Relaxed structures: Ag(111) on TaN-ended Ta2N(10−11) (ε-Fe2N structure)

The metal film is strained to fit the substrate, and the learned potential PET-MAD placed it. DFT then relaxed the substrate's upper half and the film's two nearest planes, with the rest of the film rigid.

The substrate's slab alone (18 N and 36 Ta atoms), relaxed in r2SCAN+rVV10:
54
Lattice="-5.2859 4.9132 0 -9.1474 -4.9132 0 0 0 29.5398" pbc="T T F"
Ta -9.356 -3.283 5.5
Ta -7.426 1.63 5.5
Ta -10.046 2.124 5.999
Ta -2.83 2.124 5.999
Ta -7.069 -0.966 6.497
Ta -5.138 3.947 6.497
N -12.227 -0.848 6.634
N -5.011 -0.848 6.634
Ta -10.133 -0.786 6.986
Ta -2.916 -0.786 6.986
N -8.636 -2.254 7.172
N -6.705 2.659 7.172
Ta -7.184 -3.817 7.468
Ta -5.253 1.096 7.468
N -10.327 1.212 7.834
N -3.11 1.212 7.834
Ta -10.109 -3.59 8.128
Ta -8.179 1.324 8.128
Ta -12.45 -1.741 8.697
Ta -5.233 -1.741 8.697
Ta -8.184 -1.52 9.16
Ta -6.253 3.393 9.16
Ta -10.525 0.354 9.782
Ta -3.309 0.354 9.782
N -8.388 0.46 10.05
N -1.171 0.46 10.05
Ta -8.167 -4.344 10.294
Ta -6.236 0.569 10.294
N -11.983 -0.961 10.627
N -4.766 -0.961 10.627
Ta -10.533 -2.494 10.945
Ta -8.602 2.419 10.945
N -8.403 -2.416 11.16
N -6.473 2.497 11.16
Ta -6.269 -2.27 11.401
Ta -4.339 2.643 11.401
Ta -8.552 -0.456 11.96
Ta -1.335 -0.456 11.96
Ta -11.663 -0.17 12.6
Ta -4.447 -0.17 12.6
Ta -8.611 -3.264 13.153
Ta -6.681 1.649 13.153
N -6.478 -3.151 13.431
N -4.547 1.762 13.431
Ta -9.628 1.764 13.544
Ta -2.412 1.764 13.544
N -8.076 0.294 14.004
N -0.859 0.294 14.004
Ta -6.583 -1.227 14.088
Ta -4.652 3.686 14.088
Ta -9.705 -1.013 14.406
Ta -2.488 -1.013 14.406
N -11.748 -1.33 14.549
N -4.532 -1.33 14.549

The strained film alone (40 Ag atoms), relaxed in r2SCAN+rVV10:
40
Lattice="-5.2859 4.9132 0 -9.1474 -4.9132 0 0 0 29.5398" pbc="T T F"
Ag -8.202 -3.966 16.747
Ag -12.288 -1.51 16.747
Ag -9.402 -1.51 16.747
Ag -6.515 -1.51 16.747
Ag -3.628 -1.51 16.747
Ag -10.601 0.947 16.747
Ag -7.715 0.947 16.747
Ag -4.828 0.947 16.747
Ag -1.941 0.947 16.747
Ag -6.027 3.403 16.747
Ag -9.682 -3.148 19.101
Ag -6.795 -3.148 19.101
Ag -10.882 -0.692 19.101
Ag -7.995 -0.692 19.101
Ag -5.108 -0.692 19.101
Ag -2.222 -0.692 19.101
Ag -9.195 1.765 19.101
Ag -6.308 1.765 19.101
Ag -3.421 1.765 19.101
Ag -4.621 4.221 19.101
Ag -11.152 -2.341 21.44
Ag -8.265 -2.341 21.44
Ag -5.379 -2.341 21.44
Ag -12.352 0.115 21.44
Ag -9.465 0.115 21.44
Ag -6.578 0.115 21.44
Ag -3.692 0.115 21.44
Ag -0.805 0.115 21.44
Ag -7.778 2.572 21.44
Ag -4.891 2.572 21.44
Ag -8.428 -3.979 23.793
Ag -12.514 -1.523 23.793
Ag -9.627 -1.523 23.793
Ag -6.741 -1.523 23.793
Ag -3.854 -1.523 23.793
Ag -10.827 0.934 23.793
Ag -7.94 0.934 23.793
Ag -5.054 0.934 23.793
Ag -2.167 0.934 23.793
Ag -6.253 3.391 23.793
